Relaxed structures from a DFT study of the Zr vacancy on Al-terminated D023 Al3Zr(112)

They can include metastable forms and reference structures, such as a clean host or a free molecule. Learned potentials proposed many of the starting structures, and made any amorphous part.

A slab (Al46Zr13), relaxed in r2SCAN with the first 24 atoms held:
59
Lattice="5.6591 -9.0651 0 5.6591 9.0651 0 0 0 24" pbc="T T F"
Al 4.244 -5.974 6.5
Al 7.074 -5.974 6.5
Al 4.244 3.091 6.5
Al 7.074 3.091 6.5
Al 5.659 -8.469 7.169
Al 5.659 0.596 7.169
Zr 2.83 0.707 7.206
Zr 8.489 0.707 7.206
Al 1.415 -1.883 7.844
Al 4.244 -1.883 7.844
Al 7.074 -1.883 7.844
Al 9.903 -1.883 7.844
Zr 2.83 -4.473 8.482
Zr 8.489 -4.473 8.482
Al 5.659 -4.362 8.519
Al 5.659 4.703 8.519
Al 1.415 2.208 9.188
Al 4.244 2.208 9.188
Al 7.074 2.208 9.188
Al 9.903 2.208 9.188
Al 2.83 -0.287 9.858
Al 8.489 -0.287 9.858
Zr 5.659 -0.176 9.894
Zr 5.659 8.889 9.894
Al 4.243 -2.746 10.503
Al 7.075 -2.745 10.503
Al 4.23 6.301 10.504
Al 7.088 6.301 10.504
Zr 5.659 -5.384 11.187
Zr 5.659 3.664 11.177
Al 2.833 3.824 11.214
Al 8.485 3.824 11.214
Al 1.403 1.298 11.937
Al 4.259 1.284 11.937
Al 7.06 1.284 11.936
Al 9.915 1.298 11.937
Al 5.659 7.908 12.546
Zr 2.822 -1.057 12.556
Zr 8.496 -1.057 12.556
Al 5.659 -1.206 12.687
Al 4.225 -3.631 13.123
Al 7.093 -3.631 13.123
Al 4.262 5.437 13.13
Al 7.056 5.437 13.13
Zr 2.826 2.787 13.861
Zr 8.493 2.787 13.861
Al 5.659 2.691 14.145
Al 5.659 -6.315 14.153
Al 4.29 0.361 14.626
Al 7.028 0.361 14.625
Al 1.439 0.389 14.782
Al 9.88 0.389 14.782
Al 2.898 -2.252 15.171
Al 8.421 -2.253 15.171
Zr 5.659 7.018 15.179
Al 4.283 -4.529 15.712
Al 7.035 -4.528 15.712
Al 4.227 4.556 15.667
Al 7.092 4.556 15.666

A slab (Al46Zr13), relaxed in r2SCAN with the first 24 atoms held:
59
Lattice="5.6591 -9.0651 0 5.6591 9.0651 0 0 0 24" pbc="T T F"
Al 4.244 -5.974 6.5
Al 7.074 -5.974 6.5
Al 4.244 3.091 6.5
Al 7.074 3.091 6.5
Al 5.659 -8.469 7.169
Al 5.659 0.596 7.169
Zr 2.83 0.707 7.206
Zr 8.489 0.707 7.206
Al 1.415 -1.883 7.844
Al 4.244 -1.883 7.844
Al 7.074 -1.883 7.844
Al 9.903 -1.883 7.844
Zr 2.83 -4.473 8.482
Zr 8.489 -4.473 8.482
Al 5.659 -4.362 8.519
Al 5.659 4.703 8.519
Al 1.415 2.208 9.188
Al 4.244 2.208 9.188
Al 7.074 2.208 9.188
Al 9.903 2.208 9.188
Al 2.83 -0.287 9.858
Al 8.489 -0.287 9.858
Zr 5.659 -0.176 9.894
Zr 5.659 8.889 9.894
Al 4.239 -2.751 10.49
Al 7.082 -2.761 10.533
Al 4.239 6.302 10.501
Al 7.087 6.303 10.505
Zr 5.662 -5.377 11.206
Zr 5.663 3.66 11.194
Al 2.837 3.812 11.213
Al 8.483 3.797 11.205
Al 1.418 1.296 11.94
Al 4.267 1.277 11.938
Al 7.076 1.288 11.923
Al 9.924 1.308 11.961
Zr 8.514 -1.069 12.536
Al 5.661 7.924 12.543
Al 5.688 -1.173 12.558
Zr 2.828 -1.057 12.563
Al 4.196 -3.633 13.068
Al 4.237 5.447 13.112
Al 7.044 5.461 13.141
Al 7.055 -3.708 13.206
Zr 2.838 2.784 13.853
Zr 8.488 2.819 13.889
Al 5.677 -6.204 14.206
Al 5.67 2.66 14.161
Al 7.039 0.322 14.6
Al 4.264 0.353 14.668
Al 1.391 0.443 14.81
Al 9.849 0.419 14.756
Al 5.551 -2.101 15.134
Al 8.387 -2.317 15.182
Zr 5.593 7.074 15.189
Al 2.73 -2.071 15.281
Al 4.105 -4.422 15.648
Al 4.311 4.574 15.616
Al 7.024 4.62 15.66
